Relaxed structures: P42/n Nb3Si(100) on R-3m MoB2(10-11)

2 cells of Nb3Si(100) on 5 of MoB2(10-11), with [001] along [3-52-1]; the film is strained by +3.5% and −3.6% in the plane and +0.3% along its normal. The learned potential PET-MAD placed the film on the substrate, for up to three pairs of terminations. DFT then relaxed up to 6 Å on each side of the interface, with the rest of the substrate held and the rest of the film rigid, and the same atoms of each slab alone.

The strained slab of P42/n Nb3Si(100) alone (72 Nb and 24 Si atoms), relaxed in r2SCAN+rVV10:
96
Lattice="-7.5237 -7.0224 0 7.5237 -7.0224 0 0 0 28" pbc="T T F"
Nb -6.885 -6.682 6.834
Nb -3.12 -3.174 6.833
Si -4.984 -4.953 7.084
Si -1.219 -1.445 7.084
Nb 1.396 -9.105 7.575
Nb -3.986 -7.545 7.601
Nb 5.149 -5.588 7.579
Nb -0.223 -4.035 7.604
Si -1.346 -8.125 7.925
Si 2.415 -4.612 7.926
Nb 0.082 -11.413 8.166
Nb 3.846 -7.902 8.164
Nb -2.581 -5.417 8.352
Nb 1.182 -1.905 8.351
Nb -3.144 -10.007 8.669
Nb 0.617 -6.497 8.668
Nb 2.783 -10.454 9.365
Nb 6.544 -6.942 9.363
Nb -5.375 -6.336 9.43
Nb -1.612 -2.825 9.431
Si -1.666 -11.568 10.038
Si 2.097 -8.057 10.036
Nb -0.187 -9.369 10.051
Nb 3.575 -5.858 10.051
Si -4.7 -8.686 10.398
Nb -2.353 -7.402 10.359
Si -0.938 -5.175 10.397
Nb 1.408 -3.89 10.359
Nb 0.749 -12.121 11.145
Nb 4.511 -8.61 11.145
Nb -3.465 -4.652 11.302
Nb 0.296 -1.141 11.302
Nb -2.947 -10.051 11.704
Nb 0.815 -6.54 11.703
Nb 1.822 -9.465 12.205
Nb 5.584 -5.954 12.205
Si -0.873 -8.427 12.354
Nb -4.528 -7.076 12.448
Si 2.889 -4.916 12.354
Nb -0.766 -3.564 12.448
Nb -1.653 -6.059 13.171
Nb 2.108 -2.548 13.171
Si 2.21 -11.728 13.263
Si 5.972 -8.217 13.263
Nb -0.485 -10.694 13.412
Nb 3.277 -7.183 13.412
Nb 0.485 -13.591 13.876
Nb 4.247 -10.079 13.876
Nb -2.676 -8.493 14.336
Nb 1.086 -4.982 14.336
Nb 0.571 -8.016 14.506
Nb 4.333 -4.504 14.506
Si -5.168 -7.9 15.076
Si -1.406 -4.388 15.076
Nb -3.779 -5.706 15.204
Nb -0.018 -2.195 15.204
Nb 1.489 -10.76 15.531
Nb 5.251 -7.249 15.531
Si -0.791 -12.084 15.643
Si 2.971 -8.573 15.643
Nb -0.884 -6.655 16.242
Nb 2.877 -3.144 16.242
Nb -1.429 -9.689 16.339
Nb 2.333 -6.177 16.339
Nb -6.756 -6.74 16.825
Nb -2.994 -3.229 16.825
Nb -3.682 -7.668 17.304
Nb 0.08 -4.156 17.304
Si -4.845 -5.059 17.444
Si -1.083 -1.548 17.444
Nb 1.19 -8.727 17.547
Nb 4.952 -5.215 17.547
Nb 0.134 -11.404 18.288
Nb 3.896 -7.893 18.288
Si -1.326 -8.038 18.377
Si 2.435 -4.527 18.377
Nb -2.456 -5.487 18.502
Nb 1.306 -1.975 18.502
Nb -3.147 -9.901 19.084
Nb 0.615 -6.39 19.084
Nb 2.829 -10.474 19.487
Nb 6.591 -6.962 19.487
Nb -5.307 -6.458 19.572
Nb -1.545 -2.946 19.572
Nb -0.198 -9.488 20.165
Nb 3.564 -5.977 20.165
Si -1.707 -11.633 20.29
Si 2.055 -8.122 20.29
Nb -2.347 -7.234 20.583
Nb 1.414 -3.723 20.583
Si -4.596 -8.669 20.846
Si -0.834 -5.158 20.846
Nb 0.771 -12.04 21.044
Nb 4.533 -8.529 21.044
Nb -3.412 -4.826 21.157
Nb 0.35 -1.314 21.157
